Relaxed structures: Im-3m Li(100) on Fm-3m Au(100)

9 cells of Li(100) on 13 of Au(100), with [010] along [015]; the film is strained by +0.6% and +0.6% in the plane and −0.8% along its normal. The learned potential PET-MAD placed the film on the substrate, for up to three pairs of terminations. DFT then relaxed up to 6 Å on each side of the interface, with the rest of the substrate held and the rest of the film rigid, and the same atoms of each slab alone.

The interface (Au78Li63), relaxed in r2SCAN+rVV10:
141
Lattice="-8.722 -5.8147 0 5.8147 -8.722 0 0 0 35.84" pbc="T T F"
Au -1.451 -13.089 6.989
Au -4.358 -10.182 6.989
Au -1.451 -10.182 6.989
Au 1.456 -10.182 6.989
Au -7.266 -7.274 6.989
Au -4.358 -7.274 6.989
Au -1.451 -7.274 6.989
Au 1.456 -7.274 6.989
Au 4.364 -7.274 6.989
Au -4.358 -4.367 6.989
Au -1.451 -4.367 6.989
Au 1.456 -4.367 6.989
Au -1.451 -1.46 6.989
Au -2.906 -11.637 9.026
Au 0.001 -11.637 9.026
Au -5.814 -8.729 9.026
Au -2.906 -8.729 9.026
Au 0.001 -8.729 9.026
Au 2.908 -8.729 9.026
Au -5.814 -5.822 9.026
Au -2.906 -5.822 9.026
Au 0.001 -5.822 9.026
Au 2.908 -5.822 9.026
Au -2.906 -2.915 9.026
Au 0.001 -2.915 9.026
Au 0.001 -0.007 9.026
Au -1.447 -13.08 11.094
Au -4.354 -10.173 11.094
Au -1.447 -10.173 11.094
Au 1.46 -10.173 11.094
Au -7.262 -7.265 11.094
Au -4.354 -7.265 11.094
Au -1.447 -7.265 11.094
Au 1.46 -7.265 11.094
Au 4.368 -7.265 11.094
Au -4.354 -4.358 11.094
Au -1.447 -4.358 11.094
Au 1.46 -4.358 11.094
Au -1.447 -1.451 11.094
Au -2.896 -11.62 13.144
Au 0.009 -11.623 13.149
Au -5.809 -8.715 13.149
Au -2.898 -8.719 13.148
Au 0.008 -8.717 13.149
Au 2.912 -8.72 13.144
Au -8.711 -5.812 13.144
Au -5.81 -5.811 13.149
Au -2.9 -5.81 13.147
Au 0.01 -5.807 13.147
Au 2.911 -5.805 13.143
Au -2.901 -2.899 13.148
Au 0.009 -2.901 13.148
Au -1.462 -13.074 15.188
Au -4.355 -10.183 15.188
Au -1.434 -10.181 15.212
Au 1.453 -10.157 15.215
Au -7.273 -7.273 15.215
Au -4.361 -7.266 15.191
Au -1.442 -7.27 15.189
Au 1.476 -7.26 15.189
Au 4.368 -7.259 15.181
Au -1.435 -4.352 15.187
Au -4.355 -4.346 15.188
Au 1.473 -4.344 15.214
Au -1.445 -1.431 15.19
Au -5.832 -5.8 17.244
Au -2.914 -11.654 17.337
Au -0.013 -11.64 17.338
Au -5.79 -8.738 17.343
Au -2.904 -8.745 17.253
Au 0.026 -8.691 17.333
Au 2.928 -8.671 17.334
Au 5.782 -8.695 17.332
Au -2.891 -5.806 17.295
Au 0.036 -5.811 17.259
Au 2.951 -5.815 17.336
Au -2.893 -2.877 17.251
Au -0.015 -2.883 17.336
Li 1.493 -10.16 18.849
Li -7.272 -7.223 18.847
Li -4.344 -7.243 18.849
Li -1.476 -10.17 18.877
Li -1.46 -7.261 18.872
Li -4.337 -4.365 18.865
Li -1.45 -4.367 18.888
Li 1.462 -4.383 18.884
Li -1.442 -13.131 19.042
Li 1.468 -7.199 19.049
Li -1.509 -1.445 19.036
Li -4.297 -10.17 19.058
Li 4.37 -7.254 19.11
Li 0.434 -11.537 20.948
Li -5.873 -8.25 20.939
Li -2.92 -5.838 20.853
Li -0.361 -8.78 20.989
Li 0.092 -3.231 20.99
Li 2.345 -8.979 21.438
Li 0.235 -0.536 21.429
Li -2.243 -11.402 21.509
Li 2.662 -5.112 21.533
Li -3.204 -8.528 21.775
Li -0.214 -6.081 21.756
Li -5.59 -5.479 21.803
Li -2.596 -3.157 21.794
Li 4.339 -7.227 22.151
Li -1.944 -13.575 23.68
Li 0.963 -11.637 23.68
Li -3.883 -10.668 23.68
Li 3.87 -9.699 23.68
Li -0.975 -8.729 23.68
Li -5.821 -7.76 23.68
Li 1.932 -6.791 23.68
Li -2.913 -5.822 23.68
Li -0.006 -3.884 23.68
Li -1.462 -11.15 25.351
Li 1.445 -9.211 25.351
Li -3.4 -8.242 25.351
Li 4.353 -7.273 25.351
Li -0.493 -6.304 25.351
Li -5.338 -5.335 25.351
Li 2.414 -4.366 25.351
Li -2.431 -3.397 25.351
Li 0.476 -1.459 25.351
Li -1.947 -13.567 27.007
Li 0.96 -11.629 27.007
Li -3.885 -10.66 27.007
Li 3.867 -9.691 27.007
Li -0.978 -8.722 27.007
Li -5.824 -7.752 27.007
Li 1.929 -6.783 27.007
Li -2.916 -5.814 27.007
Li -0.009 -3.876 27.007
Li -1.467 -11.143 28.839
Li 1.441 -9.205 28.839
Li -3.405 -8.236 28.839
Li 4.348 -7.266 28.839
Li -0.497 -6.297 28.839
Li -5.343 -5.328 28.839
Li 2.41 -4.359 28.839
Li -2.436 -3.39 28.839
Li 0.472 -1.452 28.839

The strained slab of Im-3m Li(100) alone (Li63), relaxed in r2SCAN+rVV10:
63
Lattice="-8.722 -5.8147 0 5.8147 -8.722 0 0 0 24" pbc="T T F"
Li -1.451 -11.151 6.702
Li 1.457 -9.213 6.702
Li -3.389 -8.244 6.702
Li 4.364 -7.275 6.702
Li -0.482 -6.306 6.702
Li -5.327 -5.336 6.702
Li 2.426 -4.367 6.702
Li -2.42 -3.398 6.702
Li 0.487 -1.46 6.702
Li -1.935 -13.575 8.582
Li 0.973 -11.637 8.582
Li -3.873 -10.667 8.582
Li 3.88 -9.698 8.582
Li -0.965 -8.729 8.582
Li -5.811 -7.76 8.582
Li 1.942 -6.791 8.582
Li -2.904 -5.822 8.582
Li 0.004 -3.884 8.582
Li -1.449 -11.154 10.343
Li 1.458 -9.216 10.343
Li -3.387 -8.246 10.343
Li 4.366 -7.277 10.343
Li -0.48 -6.308 10.343
Li -5.325 -5.339 10.343
Li 2.428 -4.37 10.343
Li -2.418 -3.401 10.343
Li 0.489 -1.463 10.343
Li -1.933 -13.578 12.001
Li 0.975 -11.64 12.001
Li -3.871 -10.671 12.001
Li 3.882 -9.701 12.001
Li -0.964 -8.732 12.001
Li -5.809 -7.763 12.001
Li 1.944 -6.794 12.001
Li -2.902 -5.825 12.001
Li 0.005 -3.887 12.001
Li -1.45 -11.153 13.672
Li 1.457 -9.214 13.672
Li -3.389 -8.245 13.672
Li 4.364 -7.276 13.672
Li -0.481 -6.307 13.672
Li -5.327 -5.338 13.672
Li 2.426 -4.369 13.672
Li -2.419 -3.4 13.672
Li 0.488 -1.462 13.672
Li -1.936 -13.57 15.328
Li 0.972 -11.632 15.328
Li -3.874 -10.663 15.328
Li 3.879 -9.694 15.328
Li -0.967 -8.724 15.328
Li -5.812 -7.755 15.328
Li 1.941 -6.786 15.328
Li -2.905 -5.817 15.328
Li 0.003 -3.879 15.328
Li -1.455 -11.146 17.161
Li 1.452 -9.207 17.161
Li -3.393 -8.238 17.161
Li 4.36 -7.269 17.161
Li -0.486 -6.3 17.161
Li -5.331 -5.331 17.161
Li 2.422 -4.362 17.161
Li -2.424 -3.393 17.161
Li 0.483 -1.455 17.161
